Relaxed structures: Ir(111) on Sr-ended SrHfO3(101) (orthorhombic perovskite structure)

The metal film is strained to fit the substrate, and the learned potential PET-MAD placed it. DFT then relaxed the substrate's upper half and the film's two nearest planes, with the rest of the film rigid.

The substrate's slab alone (24 Hf, 72 O and 24 Sr atoms), relaxed in r2SCAN+rVV10:
120
Lattice="0 8.1393 0 -16.3127 0 0 0 0 31.0505" pbc="T T F"
O -14.279 2.038 5.5
O -6.122 2.038 5.5
O -10.022 6.107 5.634
O -1.865 6.107 5.634
O -12.189 4.129 5.71
O -4.033 4.129 5.71
O -12.189 8.087 5.711
O -4.033 8.087 5.711
Hf -14.206 0.064 5.914
Hf -6.05 0.064 5.914
Hf -14.206 4.012 5.914
Hf -6.05 4.012 5.914
Hf -10.172 4.103 5.939
Hf -2.015 4.103 5.939
Hf -10.172 8.111 5.939
Hf -2.015 8.111 5.939
O -16.268 0.047 6.132
O -8.111 0.047 6.132
O -10.167 2.037 6.119
O -2.011 2.037 6.119
O -16.268 4.029 6.132
O -8.111 4.029 6.132
O -14.287 6.108 6.062
O -6.13 6.108 6.062
Sr -12.261 6.106 7.646
Sr -4.105 6.106 7.646
Sr -16.299 6.106 7.68
Sr -8.143 6.106 7.68
O -14 0.319 7.849
O -5.844 0.319 7.849
Sr -16.205 2.038 7.774
Sr -8.049 2.038 7.774
O -13.999 3.756 7.849
O -5.843 3.756 7.849
Sr -12.064 2.037 7.86
Sr -3.907 2.037 7.86
O -10.411 4.36 7.866
O -2.255 4.36 7.866
O -10.41 7.851 7.866
O -2.254 7.851 7.866
O -9.921 2.035 9.518
O -1.764 2.035 9.518
O -13.878 6.105 9.631
O -5.722 6.105 9.631
O -16.262 4.385 9.659
O -8.105 4.385 9.659
O -16.262 7.824 9.66
O -8.106 7.824 9.66
Hf -14.231 0.005 9.916
Hf -10.134 0.008 9.923
Hf -6.075 0.005 9.916
Hf -1.977 0.008 9.923
Hf -14.231 4.066 9.915
Hf -10.134 4.063 9.923
Hf -6.074 4.066 9.915
Hf -1.978 4.063 9.923
O -14.573 2.035 10.115
O -6.416 2.035 10.115
O -12.185 0.301 10.154
O -4.029 0.301 10.154
O -12.185 3.768 10.154
O -4.029 3.768 10.154
O -10.372 6.104 10.237
O -2.215 6.104 10.237
Sr -12.3 6.105 11.825
Sr -8.174 6.105 11.783
Sr -4.144 6.105 11.825
Sr -0.018 6.105 11.783
O -9.904 0.316 11.933
O -1.747 0.316 11.933
O -9.904 3.755 11.933
O -1.747 3.755 11.933
O -14.447 4.372 11.94
O -6.29 4.372 11.94
O -14.447 7.838 11.941
O -6.291 7.838 11.941
Sr -12.066 2.035 11.977
Sr -3.909 2.035 11.977
Sr -16.172 2.035 12.051
Sr -8.016 2.035 12.051
O -13.914 2.035 13.694
O -5.757 2.035 13.694
O -9.741 6.105 13.735
O -1.584 6.105 13.735
O -12.177 4.447 13.787
O -4.02 4.447 13.787
O -12.176 7.763 13.787
O -4.02 7.763 13.787
Hf -10.142 0.013 14.013
Hf -1.986 0.013 14.013
Hf -14.213 4.091 14.027
Hf -10.142 4.058 14.013
Hf -6.056 4.091 14.027
Hf -1.986 4.058 14.013
Hf -14.213 8.119 14.027
Hf -6.056 8.119 14.027
O -16.25 0.373 14.178
O -8.094 0.373 14.178
O -10.564 2.035 14.175
O -2.408 2.035 14.175
O -16.25 3.698 14.178
O -8.094 3.698 14.178
O -14.524 6.105 14.372
O -6.368 6.105 14.372
Sr -12.159 6.105 15.809
Sr -8.392 6.105 15.838
Sr -4.003 6.105 15.809
Sr -0.236 6.105 15.838
Sr -12.252 2.036 15.936
Sr -4.096 2.036 15.936
O -14.031 0.348 16.026
O -5.875 0.348 16.026
Sr -15.943 2.035 15.951
Sr -7.787 2.035 15.951
O -14.032 3.724 16.026
O -5.875 3.724 16.026
O -10.268 4.402 16.007
O -2.112 4.402 16.007
O -10.268 7.808 16.007
O -2.112 7.808 16.007

The strained film alone (84 Ir atoms), relaxed in r2SCAN+rVV10:
84
Lattice="0 8.1393 0 -16.3127 0 0 0 0 31.0505" pbc="T T F"
Ir -1.322 0.046 18.329
Ir -12.974 0.433 18.329
Ir -8.313 0.821 18.329
Ir -3.653 1.209 18.329
Ir -15.305 1.596 18.329
Ir -10.644 1.984 18.329
Ir -5.983 2.371 18.329
Ir -1.322 2.759 18.329
Ir -12.974 3.146 18.329
Ir -8.313 3.534 18.329
Ir -3.653 3.922 18.329
Ir -15.305 4.309 18.329
Ir -10.644 4.697 18.329
Ir -5.983 5.084 18.329
Ir -1.322 5.472 18.329
Ir -12.974 5.86 18.329
Ir -8.313 6.247 18.329
Ir -3.653 6.635 18.329
Ir -15.305 7.022 18.329
Ir -10.644 7.41 18.329
Ir -5.983 7.797 18.329
Ir -16.081 0.222 20.506
Ir -11.42 0.609 20.506
Ir -6.759 0.997 20.506
Ir -2.099 1.385 20.506
Ir -13.751 1.772 20.506
Ir -9.09 2.16 20.506
Ir -4.429 2.547 20.506
Ir -16.081 2.935 20.506
Ir -11.42 3.323 20.506
Ir -6.759 3.71 20.506
Ir -2.099 4.098 20.506
Ir -13.751 4.485 20.506
Ir -9.09 4.873 20.506
Ir -4.429 5.26 20.506
Ir -16.081 5.648 20.506
Ir -11.42 6.036 20.506
Ir -6.759 6.423 20.506
Ir -2.099 6.811 20.506
Ir -13.751 7.198 20.506
Ir -9.09 7.586 20.506
Ir -4.429 7.974 20.506
Ir -2.878 0.002 22.681
Ir -14.53 0.39 22.681
Ir -9.869 0.777 22.681
Ir -5.209 1.165 22.681
Ir -0.548 1.552 22.681
Ir -12.2 1.94 22.681
Ir -7.539 2.328 22.681
Ir -2.878 2.715 22.681
Ir -14.53 3.103 22.681
Ir -9.869 3.49 22.681
Ir -5.209 3.878 22.681
Ir -0.548 4.266 22.681
Ir -12.2 4.653 22.681
Ir -7.539 5.041 22.681
Ir -2.878 5.428 22.681
Ir -14.53 5.816 22.681
Ir -9.869 6.203 22.681
Ir -5.209 6.591 22.681
Ir -0.548 6.979 22.681
Ir -12.2 7.366 22.681
Ir -7.539 7.754 22.681
Ir -1.325 0.131 24.895
Ir -12.977 0.519 24.895
Ir -8.316 0.906 24.895
Ir -3.655 1.294 24.895
Ir -15.307 1.682 24.895
Ir -10.646 2.069 24.895
Ir -5.986 2.457 24.895
Ir -1.325 2.844 24.895
Ir -12.977 3.232 24.895
Ir -8.316 3.62 24.895
Ir -3.655 4.007 24.895
Ir -15.307 4.395 24.895
Ir -10.646 4.782 24.895
Ir -5.986 5.17 24.895
Ir -1.325 5.557 24.895
Ir -12.977 5.945 24.895
Ir -8.316 6.333 24.895
Ir -3.655 6.72 24.895
Ir -15.307 7.108 24.895
Ir -10.646 7.495 24.895
Ir -5.986 7.883 24.895
